Relaxed point defects in Nb5Ga3 (I4/mcm)

Each is one defect in a periodic cell, named by the atoms that it adds and removes. Nearby atoms may have rearranged, and its site needn't be the most stable one. Unless it was free, the lattice is the bulk crystal's, which may come from another functional.

One interstitial He atom (Ga6HeNb10), relaxed in r2SCAN with the lattice free:
17
Lattice="0.0207 -0.0206 -5.173 -5.104 5.104 -7.7165 5.1645 5.2265 7.7596" pbc="T T T"
Nb -2.855 4.347 -7.68
He -1.378 6.56 -5.87
Ga -1.677 3.436 -5.104
Nb -2.972 5.854 -5.015
Nb -0.672 8.154 -5.015
Ga -0.02 0.046 -3.809
Nb 0.077 5.106 -3.779
Ga -1.68 6.863 -2.86
Nb -0.761 2.309 -2.513
Ga 1.765 3.417 -2.54
Nb 0.815 8.058 -2.507
Nb 0.096 5.086 -1.244
Nb 0.8 2.302 0.062
Nb 2.881 4.383 0.062
Ga 1.726 6.881 0.069
Nb 2.853 5.965 2.66
Ga 5.095 5.244 6.537
